Relaxed surfaces of Zr4S8Cu (P3m1)

Miller indices refer to the conventional cell with roughly a = 7.4 Å, c = 6.1 Å. A slab's termination, or an adsorbate's site, needn't be the most stable one. Unless it was free, the lattice is the bulk crystal's, which may come from another functional.

A (0001) slab (2 Cu, 16 S and 8 Zr atoms), relaxed in r2SCAN with the first 13 atoms held:
26
Lattice="7.331 0 0 -3.6655 6.3489 0 0 0 24.815" pbc="T T F"
S 1.804 1.042 10.468
S 5.527 1.042 10.468
S 0 4.233 10.465
S 3.666 4.265 10.468
Cu 3.666 2.116 11.262
S 0 2.121 13.56
S 3.666 2.116 13.553
S -1.828 5.288 13.56
S 1.828 5.288 13.56
Zr 0 0 14.966
Zr -1.805 3.19 15.037
Zr 1.805 3.19 15.037
Zr 0 6.317 15.037
S 0 2.121 7.511
S 3.666 2.116 7.543
S -1.829 5.288 7.511
S 1.829 5.288 7.511
Zr 0 0 8.904
Zr -1.823 3.18 8.978
Zr 1.823 3.18 8.978
Zr 0 6.338 8.978
S 0 4.233 16.529
S 1.78 1.027 16.564
S 5.552 1.027 16.564
S 3.666 4.294 16.564
Cu 3.666 2.116 16.936
